Relaxed structures: MnRu on amorphous ZrO2

The learned potential PET-MAD made the oxide and the electrode by melting and quenching. DFT then relaxed the atoms toward forces of 0.1 eV/Å.

A periodic stack of oxide and electrode (Mn48O84Ru47Zr42), relaxed in r2SCAN:
221
Lattice="10.5 0 0 0 10.5 0 0 0 25.5058" pbc="T T T"
Zr 2.001 2.871 0.11
Zr 9.655 0.129 0.335
Zr 9.668 5.746 0.53
Zr 7.245 3.352 0.565
O 3.481 1.654 1.001
O 3.074 4.332 0.992
O 0.892 6.745 1.09
O 3.089 9.434 1.112
O 0.61 4.096 1.198
O 5.837 9.897 1.215
O 0.79 1.422 1.259
O 8.648 1.773 1.427
O 3.48 6.811 1.398
O 6.204 7.367 1.436
O 5.784 4.608 1.676
O 6.157 2.083 1.853
O 8.496 4.486 1.86
O 8.657 9.684 1.936
O 8.994 6.938 2.169
Zr 2.022 5.442 2.345
Zr 4.601 8.441 2.253
Zr 2.455 0.638 2.413
Zr 7.036 0.368 2.64
Zr 10.081 2.841 2.618
Zr 7.167 6.023 2.713
Zr 5.397 3.288 3.383
Zr 9.287 8.473 3.522
O 1.363 2.052 3.631
O 3.429 4.348 3.58
O 3.138 9.552 3.575
O 3.839 1.614 3.709
O 0.435 4.633 3.696
O 5.248 6.924 3.712
O 5.647 9.534 3.715
O 0.493 9.786 3.83
O 2.359 6.749 4.031
O 6.939 4.447 4.067
O 9.241 1.857 4.233
O 6.379 1.494 4.318
O 7.805 7.216 4.322
O 8.029 9.784 4.489
O 0.035 7.504 4.933
Zr 1.88 8.546 4.996
Zr 4.317 0.096 5.137
Zr 0.293 0.963 5.241
Zr 2.834 3.022 5.207
Zr 4.047 5.971 5.179
Zr 6.33 8.202 5.264
O 4.877 4.07 5.46
Zr 0.351 5.602 5.469
O 4.021 8.349 5.629
O 2.179 10.49 5.765
Zr 7.651 0.871 5.93
O 2.305 4.922 6.015
O 9.016 5.075 6.026
O 1.034 2.635 6.128
O 5.886 6.412 6.122
O 4.059 1.765 6.226
Zr 6.998 4.689 6.238
O 6.037 10.074 6.26
O 9.507 0.347 6.643
O 7.299 2.72 6.58
Ru 3.43 7.682 7.539
Mn 2.39 5.229 7.884
Ru 2.035 10.236 7.898
Ru 9.296 5.692 8.015
Ru 10.137 8.784 8.128
Ru 4.013 1.996 8.204
Ru 1.281 2.477 8.195
Ru 6.316 9.673 8.313
Ru 6.415 2.518 8.413
Mn 7.881 7.378 8.409
Mn 1.393 7.228 8.551
Mn 5.755 7.343 8.838
Mn 4.239 5.521 8.85
Mn 3.962 9.7 8.98
Ru 10.164 0.71 9.073
Ru 9.229 3.251 9.061
Ru 6.805 4.948 9.185
Mn 7.865 0.828 9.418
Ru 0.686 4.927 9.536
Mn 2.819 3.51 9.586
Mn 8.143 9.047 9.849
Ru 2.531 1.066 10.049
Mn 9.921 7.258 9.963
Ru 5.26 0.844 10.12
Ru 3.457 7.561 10.095
Mn 1.232 9.223 10.079
Mn 4.918 3.472 10.368
Mn 8.895 5.132 10.642
Mn 7.607 6.947 10.627
Mn 0.697 2.636 10.668
Ru 7.306 2.819 10.74
Mn 5.805 8.72 10.729
Mn 2.942 5.283 10.863
Ru 5.324 6.026 11.069
Mn 1.384 7.044 11.148
Mn 9.796 9.741 11.146
Mn 9.38 1.507 11.351
Ru 3.551 9.689 11.45
Mn 7.191 0.21 11.497
Mn 1.41 0.581 12.138
Ru 2.741 3.079 12.079
Ru 0.617 4.833 12.096
Mn 9.708 7.058 12.146
Ru 7.811 8.615 12.435
Ru 4.836 1.447 12.541
Ru 8.834 3.728 12.614
Ru 6.063 4.017 12.645
Mn 1.015 8.909 12.607
Mn 3.104 7.717 12.874
Mn 5.441 7.377 13.006
Mn 0.486 2.36 13.051
Ru 7.565 6.022 13.077
Ru 7.44 1.764 13.229
Ru 3.711 5.303 13.17
Mn 5.606 9.534 13.175
Mn 9.515 0.168 13.285
Mn 1.238 6.63 13.639
Mn 3.173 10.014 13.737
Mn 9.72 5.541 14.113
Ru 9.726 8.345 14.307
Ru 2.91 1.809 14.351
Ru 1.555 4.17 14.436
Mn 0.871 0.101 14.542
Mn 7.584 10.097 14.484
Mn 5.444 2.897 14.597
Mn 9.587 2.443 14.679
Mn 7.77 4.134 14.809
Mn 6.941 7.967 14.848
Ru 5.654 5.674 14.909
Ru 5.134 0.534 15.042
Mn 1.789 8.593 15.01
Ru 4.431 8.233 15.171
Mn 2.95 6.281 15.32
Mn 3.785 4.152 15.378
Mn 8.216 6.311 15.68
Ru 7.474 1.604 15.76
Mn 9.595 0.485 15.954
Ru 0.499 6.531 16.004
Mn 3.086 10.222 16.084
Ru 1.103 2.24 16.23
Ru 9.933 4.214 16.269
Mn 10.213 8.655 16.645
Mn 5.919 3.64 16.737
Ru 7.753 9.365 16.713
Ru 3.747 2.184 16.807
Ru 2.045 4.598 16.981
Ru 6.198 7.125 17.134
Ru 2.685 7.927 17.102
Mn 4.641 5.127 17.335
Ru 5.035 9.543 17.259
Ru 1.103 10.333 17.256
Ru 9.257 2.228 17.513
Ru 7.729 4.626 17.461
Ru 6.063 1.347 17.629
Mn 8.827 7.328 17.574
Zr 1.487 2.3 19.035
O 2.166 7.508 19.041
O 1.583 0.271 19.18
O 1.441 4.528 19.205
O 9.671 6.891 19.154
O 4.423 5.114 19.261
O 4.652 9.884 19.327
O 9.929 2.652 19.497
O 6.364 7.239 19.507
Zr 6.688 9.192 19.511
O 6.708 0.935 19.561
O 8.019 4.464 19.631
Zr 2.728 9.248 19.929
Zr 10.053 5.004 19.981
Zr 6.221 5.355 20.117
Zr 2.791 5.915 20.137
Zr 7.935 2.414 20.217
O 3.163 2.196 20.364
O 8.424 9.308 20.575
Zr 4.883 1.1 20.686
O 6.019 3.083 20.858
Zr 9.977 8.046 20.907
O 0.905 6.391 21.182
O 3.744 7.512 21.166
O 1.155 9.133 21.249
O 8.794 6.446 21.538
O 6.061 9.878 21.548
O 3.53 10.221 21.639
O 10.409 4.073 21.752
O 2.771 4.576 21.816
O 8.386 1.406 21.968
O 1.017 1.451 22.002
O 5.965 5.534 22.103
Zr 2.616 2.565 22.402
O 4.649 1.844 22.641
O 7.9 3.908 22.597
Zr 7.919 9.94 22.619
Zr 4.538 8.615 22.695
O 9.741 9.081 22.774
Zr 5.863 3.574 22.97
Zr 1.25 5.46 23.001
O 6.924 8.023 23.12
Zr 1.082 10.189 23.089
Zr 9.6 2.848 23.183
Zr 7.862 6.058 23.254
O 2.614 8.831 23.63
O 1.185 3.522 23.847
O 10.061 5.941 23.976
O 10.102 1.079 24.127
O 2.588 1.265 24.138
O 5.301 9.957 24.14
O 4.006 3.661 24.235
O 2.55 6.149 24.385
O 6.396 2.187 24.545
O 6.346 4.856 24.63
O 4.832 7.429 24.592
O 8.013 9.956 24.729
Zr 4.632 1.149 24.795
O 8.963 3.755 24.941
O 8.067 6.85 25.173
Zr 6.641 8.44 25.233
O 0.611 9.347 25.249
Zr 4.432 5.468 25.385
Zr 2.212 7.997 25.472

A periodic stack of oxide and electrode (Mn48O84Ru47Zr42), relaxed in r2SCAN:
221
Lattice="10.5 0 0 0 10.5 0 0 0 25.8642" pbc="T T T"
O 10.144 8.133 0.06
Zr 6.2 8.321 0.127
Zr 3.649 10.397 0.283
Zr 7.555 1.599 0.415
Zr 3.415 3.282 0.696
O 7.238 3.614 0.905
O 6.533 10.342 0.916
O 5.544 6.561 1.193
O 4.39 8.781 1.226
O 1.561 2.594 1.267
O 9.936 4.745 1.34
Zr 9.323 6.708 1.322
O 9.524 2.208 1.356
O 1.901 10.368 1.463
O 4.258 1.522 1.58
O 7.76 8.193 1.564
O 1.911 7.335 1.836
O 3.633 4.789 2.027
O 10.092 10.111 2.083
Zr 3.835 7.069 2.364
O 7.398 1.546 2.579
Zr 8.448 3.637 2.596
O 7.984 5.679 2.64
Zr 7.997 9.912 2.555
Zr 0.689 1.583 2.751
Zr 1.103 8.719 3.041
O 9.822 7.471 3.258
Zr 5.345 1.135 3.422
O 3.147 8.562 3.674
O 6.277 9.78 3.677
O 2.221 2.713 3.848
O 9.957 2.891 3.837
O 5.412 3.157 3.772
Zr 3.54 4.317 4.032
O 1.221 0.107 4.148
O 4.703 6.179 4.25
O 2.124 5.714 4.377
Zr 8.475 6.388 4.456
O 8.806 10.075 4.48
O 7.928 4.216 4.68
O 3.816 0.684 4.82
O 6.436 1.243 5.301
O 7.118 7.534 5.315
O 0.968 8.307 5.274
Zr 3.127 9.327 5.522
Zr 6.294 3.229 5.727
O 9.841 5.658 5.742
Zr 7.049 9.8 5.68
Zr 2.322 1.905 5.757
O 4 3.421 5.87
Zr 9.661 3.438 5.876
Zr 10.42 10.063 5.882
O 0.133 1.623 6.006
Zr 1.33 6.177 6.062
Zr 5.242 6.889 6.111
O 5.1 9.04 6.088
O 1.267 3.958 6.234
O 3.168 7.329 6.423
O 1.944 0.005 6.706
O 6.011 5.101 6.747
O 8.785 9.256 6.838
O 8.003 2.817 6.857
Mn 1.946 3.614 7.945
Ru 4.365 4.152 7.863
Ru 5.638 9.982 8.131
Mn 3.105 7.062 8.33
Ru 0.956 0.931 8.516
Ru 7.521 8.068 8.52
Mn 9.403 9.632 8.545
Ru 6.744 2.275 8.597
Ru 3.442 1.763 8.75
Ru 6.453 5.285 8.918
Ru 3.204 9.718 9.087
Ru 9.094 1.714 9.268
Ru 5.068 7.839 9.286
Ru 0.789 8.568 9.323
Ru 1.457 5.859 9.426
Ru 0.345 3.4 9.479
Ru 9.396 6.091 9.539
Mn 7.519 10.4 9.589
Mn 5.317 0.855 10.017
Mn 5.109 3.295 9.97
Mn 2.779 3.834 10.003
Mn 4.152 5.564 9.997
Mn 8.327 4.047 10.052
Mn 8.879 8.39 10.482
Mn 1.856 0.574 10.65
Mn 6.998 7.014 10.582
Mn 2.811 7.627 10.642
Mn 10.027 10.493 10.715
Ru 7.064 2.089 11.195
Mn 0.404 7.067 11.273
Ru 6.261 9.317 11.26
Mn 3.767 1.758 11.361
Mn 10.487 4.682 11.435
Mn 3.836 9.652 11.375
Mn 9.682 2.233 11.507
Ru 6.297 4.86 11.539
Ru 1.526 2.693 11.813
Ru 4.899 7.085 11.837
Mn 1.404 9.175 11.79
Mn 4.043 4.008 11.927
Mn 2.446 5.722 11.893
Ru 8.668 6.392 12.111
Mn 8.255 0.192 12.156
Mn 8.378 3.879 12.358
Mn 9.7 8.81 12.51
Mn 5.391 0.826 12.561
Mn 2.937 7.998 13.046
Ru 0.305 0.584 13.129
Mn 2.82 0.147 13.267
Mn 7.495 8.918 13.313
Ru 0.31 5.903 13.503
Mn 8.355 1.832 13.603
Ru 6.321 3.124 13.584
Mn 2.149 4.205 13.632
Ru 5.005 9.085 13.721
Ru 3.763 2.402 13.767
Ru 10.34 3.281 13.795
Ru 6.586 6.665 13.781
Ru 4.422 5.197 13.859
Ru 0.845 8.565 14.248
Mn 8.983 7.455 14.403
Ru 8.508 5.028 14.516
Mn 9.032 9.985 14.626
Ru 2.373 6.474 14.837
Ru 6.41 0.588 14.885
Mn 1.794 2.121 14.961
Mn 3.873 0.478 15.374
Mn 4.755 7.219 15.378
Mn 6.998 8.48 15.536
Mn 3.149 8.793 15.553
Mn 5.078 2.702 15.716
Mn 1.04 4.429 15.653
Ru 6.208 4.989 15.669
Ru 9.797 1.71 15.845
Mn 3.255 4.235 15.837
Ru 1.199 10.442 15.796
Mn 0.04 6.392 15.921
Ru 7.46 2.769 16.019
Mn 5.232 9.409 16.453
Mn 8.192 6.489 16.638
Ru 9.57 8.572 16.574
Ru 9.464 4.198 16.791
Mn 1.463 7.936 16.824
Ru 7.995 0.105 16.863
Mn 3.136 1.996 16.998
Ru 3.45 6.187 17.136
Ru 5.887 6.901 17.348
Ru 5.623 1.135 17.383
Ru 1.115 2.687 17.488
Ru 3.009 10.196 17.55
Ru 4.765 3.913 17.704
Ru 10.385 0.212 17.898
Ru 7.267 4.556 17.911
Mn 7.616 8.329 17.897
Mn 8.694 2.265 17.98
O 2.053 7.149 18.421
Zr 0.677 5.536 18.811
O 1.318 3.596 19.398
O 3.316 9.484 19.424
O 4.622 3.31 19.62
O 9.671 6.29 19.716
O 7.666 8.566 19.695
Zr 7.767 0.106 19.772
O 5.847 0.897 19.8
O 8.368 2.146 19.87
O 10.076 0.079 19.997
Zr 3.168 7.476 20.224
Zr 10.477 2.307 20.366
Zr 6.537 3.235 20.412
O 1.946 5.738 20.517
Zr 3.941 0.435 20.696
Zr 3.122 4.083 20.753
O 4.412 5.996 20.811
Zr 8.202 6.896 20.886
O 2.526 1.885 20.974
O 7.129 5.057 21.162
O 9.819 3.819 21.386
O 1.738 8.217 21.431
Zr 0.308 9.649 21.664
O 4.259 8.915 21.755
O 9.407 8.259 21.855
O 6.471 7.605 21.992
O 7.671 10.407 21.968
O 4.85 3.775 22.076
O 10.443 1.311 22.252
O 7.346 2.552 22.292
O 4.972 0.874 22.409
O 2.21 10.377 22.478
O 2.18 3.736 22.636
Zr 5.507 5.926 22.609
O 8.682 6.188 22.828
Zr 6.027 9.458 22.87
Zr 8.631 4.169 22.959
Zr 2.002 1.721 23.256
O 3.448 6.487 23.255
Zr 2.796 8.482 23.349
Zr 8.707 0.85 23.536
Zr 5.5 2.572 23.588
Zr 1.711 5.407 23.735
O 10.13 9.729 23.701
O 6.684 4.502 23.789
O 0.989 7.302 23.768
Zr 9.282 7.735 23.983
O 10.343 4.673 24.153
O 7.486 8.839 24.287
O 6.706 1.169 24.439
O 5.698 6.776 24.523
O 4.726 9.337 24.511
O 8.838 2.711 24.566
O 3.537 1.69 24.689
O 0.759 1.539 24.83
O 2.169 9.521 24.991
O 4.923 3.771 25.311
O 2.052 4.375 25.408
O 8.168 6.356 25.537
O 8.92 0.302 25.566
Zr 6.39 5.231 25.749
Zr 0.085 3.372 25.777
Zr 0.331 10.074 25.848

A periodic stack of oxide and electrode (Mn48O84Ru47Zr42), relaxed in r2SCAN:
221
Lattice="10.5 0 0 0 10.5 0 0 0 25.8296" pbc="T T T"
Zr 6.679 6.207 -0.002
Zr 1.865 5.576 0.132
Zr 8.285 9.543 0.093
Zr 3.842 8.593 0.242
O 0.622 0.864 0.429
Zr 7.838 2.753 0.386
Zr 2.047 2.329 0.737
O 6.02 1.788 0.762
O 5.051 6.928 0.917
O 6.379 4.383 0.997
O 8.528 0.886 1.078
O 2.549 7.212 1.331
O 0.319 6.031 1.473
O 7.989 6.823 1.493
O 6.814 9.244 1.467
O 2.37 4.188 1.677
O 3.658 1.405 1.783
Zr 4.757 3.514 1.791
O 9.578 9.124 1.821
O 8.811 3.183 2.242
Zr 9.115 5.295 2.249
Zr 5.648 0.28 2.251
Zr 10.139 0.63 2.309
O 4.136 9.23 2.369
Zr 0.781 7.751 2.573
O 1.218 1.929 2.676
Zr 4.273 7.06 3.009
O 1.255 9.759 3.008
O 5.839 2.399 3.113
O 4.313 5.066 3.071
Zr 7.912 8.315 3.074
Zr 2.704 0.677 3.49
O 9.643 7.097 3.479
O 6.3 7.181 3.477
O 7.171 10.282 3.6
O 0.026 4.361 3.727
Zr 2.013 4.422 3.844
O 2.155 6.734 3.856
O 3.28 2.83 4.099
O 7.827 4.923 4.107
O 9.564 1.077 4.293
O 4.561 0.516 4.384
Zr 8.87 3.155 4.452
Zr 5.173 2.672 4.997
O 4.52 6.91 5.116
O 8.068 8.438 5.212
Zr 6.556 6.132 5.255
O 7.242 2.117 5.364
Zr 7.717 0.072 5.517
O 2.134 0.663 5.466
O 2.158 4.787 5.832
O 5.618 4.458 5.863
Zr 2.668 6.757 6.016
O 10.056 2.973 6.071
Zr 0.352 1.123 6.248
O 5.969 9.966 6.315
O 2.948 8.771 6.497
O 9.531 10.061 6.542
Zr 3.993 10.454 6.451
O 0.561 7.297 6.575
O 8.024 6.291 6.668
O 4.378 2.014 6.837
Zr 9.21 7.928 6.982
Ru 5.62 4.136 7.95
Ru 1.866 4.75 8.046
Ru 2.672 2.162 8.244
Ru 10.483 2.991 8.19
Mn 1.208 7.184 8.335
Mn 2.836 8.318 8.306
Ru 6.351 10.308 8.287
Ru 9.079 0.502 8.422
Ru 7.716 2.736 8.498
Ru 7.94 5.304 8.451
Mn 5.184 1.751 8.652
Ru 4.134 6.354 8.68
Ru 1.075 0.591 9.264
Mn 6.13 7.555 9.434
Ru 3.952 10.338 9.438
Ru 3.772 4.142 9.634
Ru 10.263 5.252 9.639
Ru 8.105 8.94 9.602
Ru 10.312 7.985 10.003
Mn 6.158 5.346 10.072
Mn 1.788 9.157 10.114
Mn 9.803 2.128 10.219
Mn 1.498 3.535 10.242
Mn 2.117 5.967 10.235
Mn 5.856 2.96 10.316
Mn 3.979 8.067 10.342
Ru 7.47 0.946 10.351
Mn 3.051 1.694 10.526
Mn 8.279 6.514 10.508
Mn 6.002 9.4 10.609
Ru 8.115 4.011 10.734
Mn 9.734 10.408 10.843
Ru 4.173 5.944 11.66
Ru 5.036 0.926 11.765
Ru 1.085 1.409 11.823
Mn 6.5 7.143 11.794
Mn 2.907 10.066 11.785
Ru 3.926 3.335 11.997
Ru 10.343 3.863 12.021
Ru 10.473 6.476 11.96
Mn 2.361 7.773 12.082
Mn 8.539 8.36 12.166
Mn 6.217 4.585 12.259
Mn 6.959 2.451 12.41
Mn 2.01 5.215 12.632
Ru 0.483 9.289 12.595
Ru 7.221 10.225 12.613
Ru 9.116 1.481 12.684
Ru 4.761 8.601 12.684
Mn 8.244 5.827 12.791
Ru 3.168 1.415 13.62
Mn 1.637 3.189 13.707
Mn 4.058 4.513 13.942
Mn 5.465 2.495 13.983
Ru 3.58 6.839 14.039
Mn 1.177 7.086 14.01
Ru 6.034 6.022 14.136
Mn 9.454 7.63 14.096
Mn 0.769 0.767 14.182
Mn 7.747 3.894 14.215
Ru 5.258 0.015 14.314
Ru 10.126 5.101 14.286
Ru 2.745 9.423 14.262
Mn 9.106 10.029 14.309
Ru 7.032 8.308 14.38
Mn 9.892 2.729 14.625
Ru 7.611 1.347 14.831
Ru 2.036 5.07 15.29
Mn 8.13 6.091 15.312
Ru 0.506 9.167 15.468
Mn 3.704 3.111 15.604
Mn 4.58 8.31 15.782
Ru 6.04 4.093 15.913
Mn 3.46 0.795 15.965
Mn 1.457 2.639 15.983
Mn 2.315 7.45 16.043
Mn 10.149 1.032 16.14
Mn 5.576 1.713 16.225
Mn 4.358 5.803 16.16
Mn 6.576 9.843 16.245
Mn 8.741 8.474 16.315
Ru 10.499 6.663 16.398
Ru 8.215 3.03 16.673
Ru 10.372 4.129 16.71
Ru 6.521 7.298 16.743
Mn 8.328 0.448 17.076
Mn 2.634 9.332 17.055
Ru 1.655 0.906 17.561
Ru 2.726 4.5 17.615
Mn 3.538 2.339 17.814
Ru 4.744 10.061 17.795
Ru 3.917 7.418 17.889
Mn 1.147 7.646 18.027
Ru 10.452 9.464 17.961
Mn 7.688 9.011 18.087
Zr 6.335 1.679 18.819
O 7.683 3.219 18.799
O 7.933 0.355 18.982
O 5.236 6.711 19.35
O 4.624 2.701 19.514
Zr 4.617 4.839 19.641
O 2.609 4.873 19.663
O 1.21 7.142 19.75
O 5.257 0.113 19.879
O 7.504 8.307 19.912
O 0.166 3.332 20.14
O 0.294 10.209 20.055
Zr 5.415 8.544 20.174
O 9.389 5.507 20.407
Zr 8.614 3.567 20.512
Zr 8.826 9.908 20.597
Zr 0.936 5.273 20.699
O 2.655 0.258 20.945
O 6.857 4.993 20.889
Zr 1.777 8.791 20.899
Zr 0.921 1.58 20.983
Zr 4.255 1.445 21.34
O 9.214 1.473 21.299
Zr 7.99 6.736 21.345
O 3.71 8.226 21.299
O 6.527 2.263 21.447
O 2.578 2.747 21.421
O 9.565 8.147 21.523
O 4.381 5.132 21.706
O 6.181 7.717 22.051
O 1.676 6.923 22.219
O 7.542 10.109 22.164
O 8.334 3.729 22.595
O 0.762 4.404 22.6
Zr 6.055 4.102 22.676
O 1.054 9.399 22.681
Zr 3.761 6.695 22.817
O 4.941 0.33 22.978
Zr 7.904 1.561 23.016
O 0.87 1.659 23.002
O 4.363 2.845 23.066
O 8.912 6.268 23.124
Zr 2.34 3.284 23.438
Zr 10.468 7.676 23.391
Zr 6.131 9.207 23.553
O 6.037 5.554 23.988
Zr 9.718 4.434 24.067
O 6.58 2.726 24.243
O 2.959 5.387 24.188
O 4.482 7.992 24.164
Zr 1.095 0.06 24.401
O 7.296 0.223 24.555
O 9.114 2.404 24.592
O 9.887 9.223 24.632
O 2.702 1.414 24.69
O 0.389 6.222 24.726
Zr 4.888 1.579 24.817
O 7.233 8.068 24.868
O 1.079 3.683 25.2
O 2.135 9.063 25.197
O 4.905 10.198 25.649
O 3.908 3.226 25.737
O 8.646 4.747 25.811

A periodic stack of oxide and electrode (Mn48O84Ru47Zr42), relaxed in r2SCAN:
221
Lattice="10.5 0 0 0 10.5 0 0 0 25.9714" pbc="T T T"
O 4.451 2.622 0.139
Zr 3.926 7.455 0.078
Zr 8.962 9.055 0.261
O 2.553 0.566 0.351
Zr 6.817 5.782 0.408
O 4.888 9.275 0.445
Zr 9.787 4.192 0.634
O 1.123 2.888 0.744
O 8.406 2.468 0.752
O 7.445 7.811 1.014
O 10.498 10.493 0.973
O 2.2 8.128 1.068
Zr 6.333 2.386 1.225
O 0.727 5.353 1.255
O 5.059 6.513 1.457
O 9.984 7.928 1.597
O 7.911 10.245 1.717
O 3.183 4.321 1.837
O 6.173 4.308 1.889
O 8.396 5.358 1.949
O 5.26 0.913 2.033
Zr 1.974 9.913 1.951
Zr 6.049 9.393 2.175
Zr 9.334 1.243 2.397
Zr 1.215 6.778 2.516
O 9.831 3.273 2.72
Zr 1.596 3.228 2.816
Zr 8.506 7.269 2.941
O 1.008 1.159 2.973
O 3.836 9.615 3.049
Zr 4.436 5.245 3.09
O 7.406 2.095 3.184
O 3.154 6.926 3.29
O 6.461 7.793 3.418
Zr 7.751 4.127 3.541
O 3.309 2.414 3.679
O 1.284 9.004 3.655
O 1.436 4.884 3.856
O 10.279 6.736 3.885
Zr 4.386 0.871 4.173
O 6.273 10.267 4.184
O 9.327 0.756 4.345
O 5.813 4.193 4.294
O 8.695 8.542 4.496
O 7.994 5.802 4.587
Zr 3.062 8.333 4.801
Zr 0.923 0.578 5.002
O 3.712 5.134 5.067
Zr 7.532 1.228 5.27
O 2.893 10.475 5.281
Zr 6.738 8.433 5.394
O 1.091 2.659 5.508
O 8.013 3.259 5.687
Zr 10.125 7.619 5.726
O 4.788 8.194 5.716
O 5.423 1.815 5.804
O 1.739 7.098 5.795
Zr 1.766 4.934 5.877
Zr 4.928 3.908 6.192
O 0.167 9.534 6.17
O 10.219 5.487 6.412
O 7.365 10.059 6.436
Zr 8.141 5.157 6.646
O 8.119 7.354 6.655
O 6.091 5.357 6.92
O 3.113 3.945 7.127
Mn 0.447 2.264 7.167
Mn 10.128 0.271 7.403
Ru 8.656 2.461 7.701
Ru 5.621 1.291 8.133
Mn 7.717 10.284 8.219
Mn 10.39 4.703 8.257
Mn 7.89 7.446 8.498
Ru 1.434 0.809 8.785
Ru 2.008 3.824 8.799
Ru 6.253 5.879 8.948
Ru 3.064 8.672 9.081
Ru 0.487 8.9 9.075
Mn 9.548 6.479 9.197
Ru 1.566 6.538 9.253
Mn 9.41 0.61 9.419
Ru 5.932 3.355 9.391
Mn 10.336 2.756 9.465
Mn 7.417 1.58 9.733
Ru 8.296 4.225 9.827
Mn 6.23 10.007 9.831
Ru 3.948 0.854 9.85
Mn 4.545 6.972 9.933
Ru 8.592 8.893 10.162
Ru 1.87 2.237 10.75
Ru 3.175 5.207 10.821
Mn 4.49 9.136 10.913
Ru 0.457 4.638 10.955
Mn 6.588 7.648 10.971
Mn 8.464 6.429 11.09
Mn 0.208 7.327 11.111
Ru 2.106 9.912 11.059
Ru 4.345 2.966 11.284
Mn 9.247 2.252 11.39
Mn 2.566 7.561 11.398
Ru 10.318 10.378 11.422
Ru 6.136 5.095 11.46
Ru 7.701 0.197 11.751
Mn 5.225 0.578 12.001
Ru 6.823 2.575 12.052
Mn 4.772 6.955 12.248
Ru 8.572 4.461 12.459
Mn 2.93 1.22 12.602
Mn 8.93 8.558 12.57
Mn 1.662 5.911 12.739
Mn 2.498 3.72 12.827
Ru 0.543 2.22 12.921
Ru 5.959 9.029 12.923
Mn 3.442 9.263 13.036
Mn 9.93 6.303 13.101
Ru 0.893 8.435 13.212
Mn 4.275 4.916 13.359
Ru 7.236 6.759 13.403
Ru 9.522 0.272 13.723
Ru 4.774 2.321 13.737
Mn 0.319 4.271 13.944
Mn 1.507 0.246 13.975
Mn 6.669 0.785 13.985
Ru 6.503 4.295 14.118
Ru 3.228 7.095 14.054
Ru 8.543 2.59 14.26
Mn 4.319 10.488 14.59
Ru 7.729 9.164 14.726
Mn 2.599 2.323 14.886
Mn 8.658 5.11 14.979
Mn 9.53 7.558 14.976
Mn 2.497 4.743 15.083
Mn 1.016 6.573 15.104
Mn 5.271 8.251 15.078
Mn 2.117 8.894 15.31
Mn 5.108 5.973 15.373
Mn 0.052 1.857 15.648
Mn 10.335 9.61 15.553
Mn 6.543 2.384 15.697
Mn 4.449 3.718 15.758
Mn 7.413 6.967 15.787
Mn 8.515 0.749 16.04
Mn 0.239 4.086 16.011
Ru 1.895 0.519 16.367
Ru 3.098 7.01 16.532
Ru 6.15 10.15 16.487
Ru 4.348 1.457 16.603
Mn 6.645 4.818 16.721
Ru 8.542 3.211 16.783
Mn 9.634 6.131 16.831
Ru 3.876 9.333 16.927
Ru 2.403 3.123 17.1
Ru 0.729 8.085 17.229
Ru 8.405 8.817 17.152
Ru 5.806 7.481 17.382
Ru 1.388 5.484 17.495
Ru 10.223 0.251 17.621
Ru 4.209 5.096 17.689
Ru 5.953 2.932 17.947
Mn 7.992 6.091 17.874
Ru 7.463 1.007 18.117
O 4.121 9.431 19.038
O 2.22 2.367 19.228
O 1.659 7.979 19.192
Zr 3.426 0.807 19.463
O 0.567 5.072 19.49
O 10.435 10.235 19.523
O 5.62 7.53 19.618
Zr 5.799 5.446 19.716
O 7.836 5.901 19.725
O 3.653 5.732 19.793
Zr 2.265 4.2 19.955
Zr 6.139 9.532 20.039
O 7.692 0.518 20.102
Zr 3.492 7.776 20.127
O 8.493 3.02 20.395
Zr 9.335 4.911 20.503
O 5.136 0.967 20.558
Zr 9.672 1.157 20.722
Zr 0.396 8.468 20.682
O 2.344 10.292 20.901
Zr 6.737 2.216 21.146
O 5.877 4.092 21.211
O 0.48 2.596 21.339
O 9.836 6.909 21.447
O 4.614 8.892 21.591
O 7.188 8.905 21.716
O 2.105 7.761 21.837
O 2.213 4.623 21.941
O 10.061 9.889 21.898
O 4.679 6.265 22.27
O 8.286 1.246 22.503
O 9.306 4.485 22.51
Zr 2.855 9.704 22.774
Zr 0.681 3.664 23.022
O 7.284 6.301 22.987
O 6.451 2.727 23.126
Zr 5.845 7.898 23.079
Zr 8.465 9.735 23.159
Zr 5.834 4.701 23.321
Zr 2.847 6.119 23.303
Zr 9.327 6.336 23.537
O 4.208 0.355 23.644
O 0.786 5.613 23.794
O 3.969 4.373 23.931
O 1.364 10.399 23.923
O 3.649 8.071 24.021
O 1.934 2.662 24.304
O 9.458 8.256 24.322
O 6.918 9.07 24.313
Zr 7.914 2.2 24.48
O 9.906 2.941 24.671
O 9.099 0.374 24.852
O 5.603 6.524 24.888
O 6.811 4.029 25.215
Zr 0.718 1.156 25.262
O 8.839 5.629 25.409
O 2.82 5.896 25.416
Zr 4.485 0.604 25.531
O 6.487 1.18 25.501
Zr 2.931 3.829 25.734
